Relaxed crystal structures

Cu15Au4Ge (P4/mmm), relaxed in r2SCAN:
{"group": "P4/mmm", "cell": {"a": 3.725, "c": 18.594}, "sites": [["Cu", "1a", 0, 0, 0], ["Cu", "2e", 0, 0.5, 0.5], ["Cu", "2g", 0, 0, 0.1956], ["Cu", "2g", 0, 0, 0.3989], ["Cu", "4i", 0, 0.5, 0.0953], ["Cu", "4i", 0, 0.5, 0.2983], ["Au", "2h", 0.5, 0.5, 0.1984], ["Au", "2h", 0.5, 0.5, 0.3993], ["Ge", "1c", 0.5, 0.5, 0]]}

Cu15Zn4In (P4/mmm), relaxed in r2SCAN:
{"group": "P4/mmm", "cell": {"a": 3.681, "c": 18.145}, "sites": [["Cu", "1a", 0, 0, 0], ["Cu", "2e", 0, 0.5, 0.5], ["Cu", "2g", 0, 0, 0.2078], ["Cu", "2g", 0, 0, 0.4027], ["Cu", "4i", 0, 0.5, 0.1096], ["Cu", "4i", 0, 0.5, 0.3052], ["Zn", "2h", 0.5, 0.5, 0.2073], ["Zn", "2h", 0.5, 0.5, 0.4026], ["In", "1c", 0.5, 0.5, 0]]}

Cu19Ge (P4/mmm), relaxed in r2SCAN:
{"group": "P4/mmm", "cell": {"a": 3.608, "c": 17.854}, "sites": [["Cu", "1a", 0, 0, 0], ["Cu", "2e", 0, 0.5, 0.5], ["Cu", "2g", 0, 0, 0.2029], ["Cu", "2g", 0, 0, 0.401], ["Cu", "4i", 0, 0.5, 0.1036], ["Cu", "4i", 0, 0.5, 0.3022], ["Cu", "2h", 0.5, 0.5, 0.204], ["Cu", "2h", 0.5, 0.5, 0.4011], ["Ge", "1c", 0.5, 0.5, 0]]}

Cu15AgAl4 (P4/mmm), relaxed in r2SCAN:
{"group": "P4/mmm", "cell": {"a": 3.676, "c": 18.137}, "sites": [["Cu", "1a", 0, 0, 0], ["Cu", "2e", 0, 0.5, 0.5], ["Cu", "2g", 0, 0, 0.2042], ["Cu", "2g", 0, 0, 0.401], ["Cu", "4i", 0, 0.5, 0.1056], ["Cu", "4i", 0, 0.5, 0.3024], ["Ag", "1c", 0.5, 0.5, 0], ["Al", "2h", 0.5, 0.5, 0.2029], ["Al", "2h", 0.5, 0.5, 0.4014]]}

Cu15CdGa4 (P4/mmm), relaxed in r2SCAN:
{"group": "P4/mmm", "cell": {"a": 3.695, "c": 18.201}, "sites": [["Cu", "1a", 0, 0, 0], ["Cu", "2e", 0, 0.5, 0.5], ["Cu", "2g", 0, 0, 0.2063], ["Cu", "2g", 0, 0, 0.4019], ["Cu", "4i", 0, 0.5, 0.108], ["Cu", "4i", 0, 0.5, 0.3039], ["Cd", "1c", 0.5, 0.5, 0], ["Ga", "2h", 0.5, 0.5, 0.205], ["Ga", "2h", 0.5, 0.5, 0.402]]}

Cu15CdGa4 (P4/mmm), relaxed in PBEsol:
{"group": "P4/mmm", "cell": {"a": 3.675, "c": 18.169}, "sites": [["Cu", "1a", 0, 0, 0], ["Cu", "2e", 0, 0.5, 0.5], ["Cu", "2g", 0, 0, 0.2059], ["Cu", "2g", 0, 0, 0.4017], ["Cu", "4i", 0, 0.5, 0.1075], ["Cu", "4i", 0, 0.5, 0.3036], ["Cd", "1c", 0.5, 0.5, 0], ["Ga", "2h", 0.5, 0.5, 0.2045], ["Ga", "2h", 0.5, 0.5, 0.4019]]}

Cu15ZnAl4 (P4/mmm), relaxed in r2SCAN:
{"group": "P4/mmm", "cell": {"a": 3.653, "c": 18.053}, "sites": [["Cu", "1a", 0, 0, 0], ["Cu", "2e", 0, 0.5, 0.5], ["Cu", "2g", 0, 0, 0.1993], ["Cu", "2g", 0, 0, 0.3997], ["Cu", "4i", 0, 0.5, 0.0996], ["Cu", "4i", 0, 0.5, 0.2995], ["Zn", "1c", 0.5, 0.5, 0], ["Al", "2h", 0.5, 0.5, 0.1992], ["Al", "2h", 0.5, 0.5, 0.3998]]}
